Hexagonal Ba3Si5 from first principles

This crystal was modelled from Sr3Si5 (P-62m; itself a constructed crystal) by replacing Sr by Ba.

Method
Structure relaxed by r2SCAN in our DFT code. Relaxed separately: the hybrid HSE06 (our DFT code) and PBEsol (our DFT code).

Computing times, on virtual CPUs of a shared AMD EPYC server
Method | k-points | One run
r2SCAN (our DFT code) | 6×6×8 | 56 s on 1 CPU
PBEsol (our DFT code) | 6×6×8 | 32 s on 1 CPU
mBEEF (VASP) | 6×6×8 | not given
r2SCAN+D3(BJ) (GPAW) | 6×6×8 | not given
HSE06 (our DFT code) | 5×5×7 | 43 s on 4 CPUs
One run is the wall time to compute the 8-atom cell from scratch, at fixed geometry with those k-points, plus any analysis of its bands, orbitals and charges, which differs between methods.

The resistivity is only the part that phonons cause in a perfect, ordered crystal, by the Boltzmann equation with harmonic phonons and no thermal expansion. ABINIT's is scaled to our DFT code's PBEsol plasma energy. In tests, half of 74 compounds measured 1.1 to 2 times r2SCAN's value, or 1.2 to 2.1 times PBEsol's, in part from their defects. A quarter measured more, carbides often several times as much, and a few about a third less than was computed. The mean over directions is the inverse of the mean conductivity, and is near a polycrystal's value. HSE06 tends to make a metal's bands too wide and its moments too large, so a GGA is often nearer to measurement.

Structure
The crystal is hexagonal (P-62m). Its primitive cell in POSCAR format:
Ba3Si5
1.0
7.401 0 0
-3.7005 6.4095 0
0 0 4.8333
Si Ba
5 3
Direct
0.3333 0.6667 0.5
0.6667 0.3333 0.5
0.6438 0 0.5
0.3562 0.3562 0.5
0 0.6438 0.5
0.3181 0 0
0.6819 0.6819 0
0 0.3181 0

Properties
Property | Method and value
Formation energy (eV/atom) | r2SCAN gives −0.459, HSE06 gives −0.395, PBEsol gives −0.433
Volume per atom (Å³) | r2SCAN gives 28.66, HSE06 gives 28.35, PBEsol gives 27.40
Resistivity from phonons at 300 K (mean over directions), in μΩ cm | r2SCAN gives 121, PBEsol gives 132
Bulk modulus (GPa) | HSE06 gives 43, PBEsol gives 44

It has no band gap in r2SCAN, and the states at the Fermi level are mainly Si p and Ba d. It has none in HSE06 either.

Stability
At 0 K, r2SCAN finds no imaginary vibration in a supercell of 96 atoms.